Relaxed structures: amorphous Ga15Se85

A learned potential made each cell by melting and quenching, and DFT then relaxed it at 0 K.

A cell of the glass, with its volume free (Ga16Se88), relaxed in r2SCAN+rVV10:
104
Lattice="14.532 0 0 0 14.532 0 0 0 14.532" pbc="T T T"
Se 0.595 11.718 0.038
Se 9.991 13.789 0.716
Se 5.287 4.471 0.908
Se 9.171 8.406 0.885
Se 12.309 14.382 0.882
Se 2.321 7.015 1.033
Se 13.045 7.707 1.098
Se 12.304 3.409 1.361
Se 6.517 10.708 1.609
Se 0.955 14.377 1.572
Se 0.628 8.453 1.781
Se 1.19 2.249 1.988
Se 6.017 6.323 2.183
Se 10.159 9.872 2.289
Se 2.344 5.137 2.438
Se 11.077 5.054 2.536
Se 3.04 10.956 2.493
Se 8.283 11.538 2.783
Se 13.849 2.946 3.149
Se 4.903 9.778 3.142
Se 4.029 2.177 3.316
Se 12.43 0.028 3.371
Se 0.664 13.486 3.721
Se 6.31 1.874 3.894
Se 3.024 12.789 4.146
Se 6.554 14.049 4.129
Se 6.832 5.442 4.227
Se 13.059 10.247 4.223
Se 10.917 13.123 4.342
Se 2.929 6.235 4.46
Se 10.746 4.079 4.665
Se 13.892 6.481 4.678
Se 10.26 7.82 5.403
Ga 3.156 2.212 5.547
Ga 14.403 8.772 5.482
Se 9.573 0.22 5.589
Se 2.219 9.197 5.667
Ga 1.124 5.251 5.83
Ga 4.999 5.678 5.768
Ga 11.788 5.93 5.802
Se 0.844 2.883 5.998
Ga 11.671 9.68 6.065
Ga 2.33 11.596 6.238
Ga 5.783 14.49 6.359
Se 3.428 0.13 6.647
Se 11.326 1.343 6.74
Se 0.389 12.776 6.854
Se 4.529 3.631 6.985
Se 7.359 1.603 7.224
Se 8.101 5.254 7.182
Se 10.954 11.632 7.284
Se 5.064 7.377 7.445
Ga 8.97 7.464 7.417
Se 4.493 11.054 7.364
Se 13.374 8.905 7.735
Ga 2.828 8.037 7.829
Ga 13.435 11.333 8.009
Se 6.246 12.704 8.043
Se 1.34 6.082 8.088
Se 12.194 5.506 8.177
Se 7.826 9.337 8.206
Ga 2.843 4.253 8.654
Se 1.306 2.405 8.872
Se 11.313 0.685 9.028
Se 7.928 0.201 9.055
Ga 9.695 10.534 9.057
Se 10.539 6.657 9.286
Se 7.601 5.229 9.507
Ga 3.425 10.998 9.63
Se 13.405 14.357 9.682
Se 2.01 9.159 9.755
Se 2.635 13.28 9.851
Ga 5.004 13.477 10.104
Se 11.096 8.896 10.338
Se 13.261 12.059 10.267
Se 4.434 4.274 10.448
Se 8.671 3.359 10.457
Se 6.293 0.84 10.685
Se 8.784 11.933 10.826
Se 1.619 1.559 11.183
Se 5.312 11.295 11.207
Se 10.751 3.707 11.452
Se 5.488 7.74 11.468
Se 10.603 13.252 11.639
Se 9.011 8.328 11.674
Se 0.791 6.208 11.946
Se 4.005 5.913 12.017
Se 13.015 6.57 12.129
Se 3.805 2.02 12.436
Se 1.617 12.583 12.401
Se 0.012 2.666 12.605
Se 9.592 0.206 13.12
Ga 3.793 11.824 13.081
Se 12.837 8.508 13.441
Se 8.988 9.776 13.408
Se 6.639 4.3 13.554
Se 1.069 4.492 13.552
Se 10.203 4.674 13.567
Se 5.41 8.494 13.672
Se 3.341 9.58 13.897
Se 3.772 0.836 14.413
Se 8.602 3.246 14.425
Se 12.891 12.106 14.503
Se 5.034 13.384 14.468

A cell of the glass, with its volume free (Ga14Se83), relaxed in r2SCAN+rVV10:
97
Lattice="14.0585 0 0 0 14.0585 0 0 0 14.0585" pbc="T T T"
Se 3.888 10.567 0.055
Se 12.851 7.165 0.281
Se 7.674 6.703 0.544
Ga 12.485 9.516 0.66
Se 11.403 13.692 0.715
Ga 1.039 7.22 0.875
Se 6.138 0.003 1.102
Se 0.725 0.835 1.147
Se 0.178 11.08 1.059
Ga 4.427 6.013 1.204
Se 5.489 3.885 1.416
Se 2.175 5.216 1.679
Se 7.63 4.696 1.934
Se 10.985 3.485 2.065
Ga 3.771 9.407 2.266
Se 8.324 11.163 2.299
Se 4.203 0.301 2.401
Se 5.501 7.767 2.393
Se 10.923 5.789 2.515
Se 7.822 13.464 2.598
Se 1.52 8.65 2.807
Se 11.161 9.665 2.793
Se 0.551 2.375 2.991
Se 12.354 2.224 3.521
Ga 1.974 6.426 3.781
Se 4.996 1.876 4.015
Se 4.373 10.948 4.143
Se 11.29 12.502 4.098
Se 13.511 13.098 4.123
Se 9.355 6.365 4.234
Se 7.6 9.881 4.151
Se 12.468 8.43 4.289
Se 0.038 5.401 4.679
Se 10.106 0.368 5.103
Se 3.781 6.517 5.229
Se 2.653 12.564 5.268
Se 10.86 7.508 5.703
Se 0.612 11.591 5.668
Se 6.291 4.602 5.752
Se 9.229 10.226 5.784
Se 5.128 0.616 5.953
Se 2.543 3.223 6.293
Se 11.185 3.994 6.415
Ga 4.558 9.838 6.377
Se 8.476 13.47 6.403
Se 7.797 3.062 6.699
Se 0.059 6.308 6.848
Se 6.211 8.053 6.902
Se 2.928 1.045 7.001
Ga 2.349 7.166 7.033
Ga 4.472 4.269 7.324
Se 13.187 0.674 7.363
Se 13.079 3.004 7.424
Se 2.452 9.526 7.4
Se 5.999 11.583 7.485
Ga 7.702 9.816 7.672
Se 9.395 4.353 7.904
Se 13.224 9.222 8.212
Se 9.278 13.954 8.658
Se 5.746 2.914 8.916
Se 3.46 5.969 8.876
Ga 5.379 7.434 9.148
Se 3.195 12.724 9.427
Se 11.853 7.837 9.514
Se 9.18 9.73 9.48
Se 12.894 0.233 9.72
Se 13.948 10.97 9.7
Ga 5.258 11.55 9.808
Se 11.86 12.228 9.803
Se 7.364 0.221 9.96
Se 7.075 6.225 10.212
Se 13.623 6.443 10.376
Se 4.41 9.323 10.403
Se 4.106 2.92 10.594
Se 0.368 3.094 10.726
Se 12.515 4.403 10.912
Ga 8.288 8.113 11.011
Se 6.951 12.355 11.266
Se 0.92 9.336 11.428
Se 2.905 13.988 11.37
Se 10.315 1.244 11.709
Se 10.315 7.035 11.902
Se 5.361 2.195 12.34
Se 7.584 3.622 12.281
Se 0.999 13.044 12.382
Se 1.965 7.236 12.665
Ga 5.165 8.98 12.699
Se 1.372 3.769 12.824
Se 4.306 6.654 12.846
Se 11.187 10.3 12.845
Se 7.483 9.201 13.038
Se 12.185 1.216 13.081
Ga 1.541 10.835 13.215
Se 9.29 5.45 13.264
Se 8.739 1.938 13.372
Se 10.044 12.18 13.702
Se 2.356 1.994 13.963

A cell of the glass, with its volume free (Ga16Se88), relaxed in r2SCAN+rVV10:
104
Lattice="14.4165 0 0 0 14.4165 0 0 0 14.4165" pbc="T T T"
Se 4.951 12.427 0.324
Se 14.299 4.922 0.356
Se 5.047 6.226 0.449
Se 14.369 13.58 0.433
Se 0.276 9.04 0.578
Ga 6.386 10.538 0.556
Se 8.738 11.377 0.758
Se 2.446 1.227 0.927
Se 9.723 9.276 1.326
Se 12.372 5.158 1.573
Ga 12.18 13.854 1.582
Se 3.458 3.211 1.672
Se 8.388 0.512 1.83
Se 12.118 1.757 1.968
Se 5.753 9.11 2.3
Se 7.438 4.597 2.398
Se 0.012 9.917 2.721
Se 1.006 0.915 2.783
Ga 8.988 12.764 2.823
Se 1.274 11.869 3.011
Ga 10.023 1.83 3.086
Se 13.037 6.998 3.052
Se 3.496 10.913 3.165
Se 11.396 12.365 3.301
Se 9.503 4.197 3.426
Se 2.96 6.927 3.512
Se 9.358 8.74 3.572
Se 4.699 14.359 3.737
Se 6.743 6.311 3.932
Se 5.592 2.088 4.019
Ga 7.222 9.85 4.045
Se 4.59 5.429 4.357
Se 7.491 12.166 4.525
Se 2.537 0.222 4.568
Se 0.291 3.92 4.761
Se 11.576 6.924 4.813
Se 9.834 0.919 5.316
Se 2.209 8.095 5.35
Ga 11.647 13.784 5.346
Se 3.507 10.132 5.377
Se 13.887 0.329 5.592
Se 2.399 3.689 5.726
Se 6.343 8.594 5.937
Se 13.39 2.573 6.17
Se 13.64 11.046 6.332
Se 5.302 2.317 6.426
Se 8.389 7.477 6.504
Se 12.829 6.026 6.68
Se 10.381 3.375 6.762
Se 6.702 4.067 6.957
Se 11.587 12.044 7.024
Se 3.915 13.074 7.245
Se 9.6 9.097 7.621
Se 8.642 13.368 7.645
Se 10.981 5.497 7.94
Se 8.502 3.004 8.089
Ga 2.201 4.137 8.181
Se 0.637 11.132 8.197
Se 1.788 13.215 8.229
Se 3.543 9.706 8.527
Se 7.154 11.712 8.54
Se 3.967 5.8 8.578
Se 2.758 1.935 8.83
Se 0.311 7.385 8.996
Se 13.027 0.196 9.136
Se 0.144 5.022 9.097
Se 5.332 12.994 9.184
Se 5.696 9.077 9.325
Ga 2.63 7.702 9.409
Se 9.313 0.212 9.507
Se 9.103 8.558 9.927
Se 6.153 2.222 10.193
Se 13.416 2.241 10.22
Se 11.26 13.686 10.405
Se 12.312 9.46 10.478
Se 10.119 10.475 10.7
Ga 4.413 5.636 10.969
Ga 2.724 1.925 11.184
Se 6.803 5.921 11.184
Se 9.762 3.135 11.363
Ga 4.837 9.364 11.533
Ga 7.434 3.593 11.638
Se 3.343 11.235 11.671
Se 3.189 7.577 11.82
Se 13.638 10.788 11.828
Se 0.403 1.888 12.071
Se 11.893 5.548 12.067
Ga 6.011 0.95 12.229
Se 3.086 4.118 12.274
Se 3.758 0.264 12.507
Se 7.672 13.695 12.662
Se 13.979 6.282 12.823
Se 10.38 7.208 12.813
Se 6.844 9.239 12.932
Se 13.04 14.311 13.03
Se 10.485 2.529 13.536
Ga 6.878 6.817 13.489
Se 6.705 2.783 13.839
Ga 9.315 0.459 13.89
Se 11.076 13.094 13.935
Se 12.892 10.206 13.985
Se 3.082 11.223 13.998
Ga 4.656 3.997 14.131
Se 8.991 6.029 14.334

A cell of the glass, with its volume free (Ga14Se83), relaxed in r2SCAN+rVV10:
97
Lattice="14.1958 0 0 0 14.1958 0 0 0 14.1958" pbc="T T T"
Se 13.734 12.972 0.134
Ga 8.7 8.815 0.289
Se 6.055 6.924 0.378
Se 7.307 3.219 0.688
Se 13.649 6.706 0.703
Se 1.481 9.929 0.673
Se 1.011 0.281 1.368
Se 10.881 9.055 1.415
Se 6.544 8.909 1.456
Se 7.109 12.175 1.564
Se 10.349 5.292 1.883
Se 12.461 12.594 1.998
Se 10.409 1.609 2.18
Ga 11.935 7.036 2.45
Se 8.133 2.035 2.579
Se 13.625 3.468 2.731
Se 2.42 9.138 2.71
Se 9.068 12.744 2.754
Se 5.464 13.315 2.808
Se 5.821 5.66 3.137
Se 13.252 10.591 3.217
Ga 11.271 3.523 3.303
Se 2.423 5.57 3.314
Se 2.464 11.262 3.728
Se 2.287 1.38 4.005
Se 5.637 3.491 4.097
Ga 0.203 5.323 4.121
Se 7.817 6.419 4.082
Ga 3.221 3.543 4.237
Se 4.658 11.731 4.346
Se 13.06 7.249 4.505
Se 9.295 11.2 4.479
Ga 0.136 2.098 4.686
Se 7.169 8.477 5.025
Se 12.626 0.573 5.203
Se 8.883 0.82 5.46
Se 11.131 4.361 5.533
Se 12.97 11.018 5.452
Se 4.924 0.809 5.964
Se 7.537 11.74 5.969
Se 3.837 8.81 6.208
Se 2.368 7.012 6.313
Se 0.372 3.96 6.359
Ga 9.647 2.808 6.475
Se 0.871 11.059 6.677
Se 2.823 3.891 6.781
Ga 7.066 1.329 6.893
Se 5.952 7.992 6.948
Se 9.701 7.304 7.036
Se 7.369 3.778 7.057
Ga 12.292 0.551 7.544
Se 10.221 9.511 7.545
Se 3.501 1.739 7.6
Se 11.125 12.602 7.83
Ga 8.677 12.443 7.971
Se 13.702 8.009 8.381
Se 10.9 2.286 8.578
Se 1.58 6.983 8.574
Se 0.175 0.21 8.731
Se 0.049 10.29 8.726
Se 5.29 11.124 8.701
Se 3.465 12.649 8.801
Se 10.325 6.246 9.033
Se 7.485 0.123 9.059
Se 8.664 10.295 9.204
Se 7.678 3.777 9.554
Se 4.306 9.188 9.628
Se 8.169 6.008 9.921
Ga 9.501 1.065 10.17
Se 1.907 2.837 10.236
Ga 11.618 12.307 10.19
Se -0.001 4.316 10.345
Se 3.698 4.315 10.415
Se 13.88 13.062 10.585
Se 11.421 9.929 10.76
Se 3.033 12.985 11.028
Se 12.578 2.987 11.343
Se 5.844 8.715 11.358
Se 4.696 0.413 11.662
Se 10.292 13.609 11.651
Se 8.982 2.795 11.842
Se 7.717 11.794 11.975
Se 1.933 7.238 12.291
Se 13.194 9.907 12.322
Se 10.889 6.545 12.44
Se 5.749 10.667 12.635
Se 4.343 4.394 12.664
Se 7.341 1.675 13.138
Se 2.919 9.178 13.207
Se 9.347 10.915 13.444
Se 8.286 6.674 13.455
Se 12.85 2.995 13.668
Se 2.442 5.429 13.652
Ga 12.181 8.197 13.656
Se 4.207 0.292 13.905
Se 2.172 1.607 14.099
Ga 11.884 5.108 14.134

A cell of the glass, with its volume free (Ga16Se87), relaxed in r2SCAN+rVV10:
103
Lattice="14.52 0 0 0 14.52 0 0 0 14.52" pbc="T T T"
Se 0.024 11.073 0.146
Se 6.784 11.729 0.083
Se 3.824 5.401 0.154
Se 7.907 6.075 0.182
Se 10.217 5.37 0.325
Se 11.412 12.657 0.428
Se 13.687 13.226 0.703
Se 4.126 14.406 0.733
Se 0.148 5.404 0.839
Se 13.244 7.261 0.892
Se 12.479 1.815 1.18
Se 6.729 2.854 1.373
Se 9.252 9.238 1.456
Se 4.958 6.981 1.566
Se 10.475 1.048 2.024
Ga 1.426 1.422 2.117
Se 2.331 13.719 2.114
Ga 4.989 1.411 2.379
Se 6.57 11.666 2.375
Se 9.385 2.948 2.925
Se 3.172 2.878 3.116
Se 7.727 13.66 3.095
Se 5.717 5.576 3.248
Se 2.445 9.754 3.172
Se 2.09 7.437 3.278
Se 9.721 10.688 3.268
Se 12.068 5.052 3.375
Se 12.085 10.75 3.381
Se 14.33 1.689 3.891
Se 6.142 0.415 4.231
Se 14.251 4.923 4.217
Se 14.518 7.304 4.441
Se 11.032 3.39 4.675
Ga 1.922 1.882 5.005
Se 4.466 6.102 5.189
Se 3.144 10.594 5.256
Se 5.413 11.188 5.298
Se 0.298 11.91 5.411
Ga 12.441 12.018 5.463
Se 11.679 14.261 5.565
Se 7.579 7.792 5.864
Se 8.514 12.21 5.964
Se 3.068 0.132 6.052
Se 5.397 2.81 6.533
Se 6.432 5.825 6.475
Se 1.63 3.688 6.663
Se 9.019 1.791 6.788
Ga 6.303 9.559 6.809
Ga 1.151 13.565 6.849
Ga 9.852 14.011 7.004
Se 12.339 4.204 7.151
Se 11.511 10.757 7.358
Se 8.251 10.726 7.834
Se 5.96 13.847 7.85
Se 13.997 0.496 8.039
Ga 6.888 1.657 7.974
Ga 3.514 2.903 7.971
Ga 14.226 2.982 8.017
Se 2.452 6.603 8.076
Se 9.972 6.966 8.103
Se 1.651 8.774 8.093
Ga 10.428 3.282 8.327
Se 4.752 9.816 8.64
Se 13.444 10.685 8.635
Se 8.82 5.025 8.861
Se 2.212 12.631 9.079
Se 4.606 4.769 9.182
Ga 7.456 12.563 9.249
Se 9.687 13.496 9.422
Ga 4.202 14.024 9.512
Se 11.718 7.131 9.648
Ga 1.081 0.194 9.802
Se 4.857 7.878 9.944
Se 3.08 1.623 9.973
Se 11.325 2.156 10.208
Se 7.25 2.407 10.192
Ga 1.5 5.614 10.182
Se 0.036 3.75 10.259
Se 1.473 9.249 10.404
Ga 9.238 1.116 10.541
Se 12.916 11.776 10.641
Se 10.604 8.926 10.784
Se 0.242 7.454 11.178
Se 3.613 5.144 11.275
Se 6.481 11.91 11.325
Se 5.244 13.869 11.673
Se 14.392 0.219 11.844
Se 5.787 8.536 12.024
Se 12.21 9.955 12.065
Se 10.846 13.469 12.779
Se 8.97 0.368 12.947
Se 6.922 5.034 12.928
Se 1.485 11.449 12.868
Se 1.8 0.507 13.164
Se 11.998 2.463 13.37
Se 9.758 2.751 13.542
Se 4.023 8.831 13.504
Se 6.426 2.715 13.604
Se 11.729 6.776 13.689
Se 3.631 11.156 13.791
Se 1.839 6.299 13.938
Se 8.952 10.694 14.2
Se 1.005 2.324 14.414

A cell of the glass, with its volume free (Ga14Se83), relaxed in r2SCAN+rVV10:
97
Lattice="14.2191 0 0 0 14.2191 0 0 0 14.2191" pbc="T T T"
Se 2.737 9.695 0.576
Se 9.244 4.185 0.673
Se 2.389 13.216 0.739
Se 12.888 2.181 0.963
Se 2.854 1.264 1.204
Se 4.892 9.973 1.53
Se 2.983 6.095 1.982
Se 6.018 13.183 2.204
Se 6.705 1.227 2.323
Se 13.614 6.591 2.298
Se 7.991 11.916 2.329
Se 8.606 8.889 2.601
Se 0.026 2.958 2.725
Ga 8.362 5.039 2.707
Se 6.141 5.699 2.813
Se 10.033 6.993 2.819
Se 12.834 12.991 2.958
Se 1.334 7.365 3.248
Se 12.973 4.732 3.632
Ga 6.656 7.873 3.649
Se 4.679 9.198 3.756
Se 5.322 2.071 4.012
Se 2.032 11.607 4.328
Se 2.928 13.742 4.437
Se 9.62 0.225 4.719
Se 8.968 3.782 4.674
Ga 13.827 11.731 4.71
Ga 8.473 12.262 4.688
Ga 12.057 0.035 4.778
Se 13.539 9.383 4.889
Se 10.935 6.982 5.031
Se 12.644 2.275 5.465
Se 9.986 10.518 5.492
Ga 6.814 3.097 5.638
Se 6.431 12.35 5.831
Ga 9.042 5.855 5.956
Se 7.242 7.514 6.001
Se 2.032 2.649 6.18
Se 5.377 4.8 6.537
Se 13.012 12.985 6.703
Se 3.59 13.692 6.734
Se 3.579 7.953 6.877
Ga 9.554 0.923 7.043
Se 4.071 1.71 7.057
Ga 8.682 9.146 7.101
Se 3.128 10.232 7.139
Ga 13.704 9.111 7.225
Ga 11.051 11.698 7.304
Se 11.509 2.234 7.542
Se 7.415 1.803 7.558
Se 2.045 4.241 7.806
Se 13.894 6.808 7.882
Ga 7.303 12.354 8.052
Se 9.128 5.347 8.269
Se 10.347 7.811 8.336
Se 1.194 10.434 8.415
Ga 6.681 5.169 8.522
Se 9.577 13.199 8.556
Se 11.888 9.926 8.705
Se 7.291 10.084 8.759
Se 0.426 1.027 9.103
Ga 3.973 7.713 9.257
Se 5.557 13.353 9.408
Se 0.98 3.16 9.77
Se 6.163 3.23 9.914
Se 6.066 6.931 10.041
Se 3.855 10.065 10.047
Se 0.274 7.349 10.078
Se 2.1 13.887 10.18
Se 2.355 6.266 10.373
Se 12.238 4.123 10.56
Se 6.708 0.175 11.169
Se 9.089 8.563 11.276
Se 11.349 7.598 11.441
Se 9.158 2.37 11.459
Se 4.8 4.397 11.494
Se 0.934 12.388 11.526
Se 10.142 4.519 11.557
Se 5.423 9.707 11.742
Se 10.801 12.021 11.772
Se 11.903 14.1 11.785
Se 3.488 2.501 11.999
Se 13.587 4.695 12.419
Se 7.359 12.567 12.499
Se 10.41 1.164 13.05
Se 5.253 11.666 13.034
Se 2.803 8.093 13.107
Se 0.017 2.637 13.316
Se 7.52 4.872 13.417
Se 8.533 8.641 13.525
Se 11.998 7.778 13.648
Se 0.43 13.307 13.65
Se 6.803 7.019 13.92
Se 12.978 9.915 13.867
Se 4.602 1.918 14.048
Se 11.095 11.311 13.986
Se 2.103 5.984 14.104
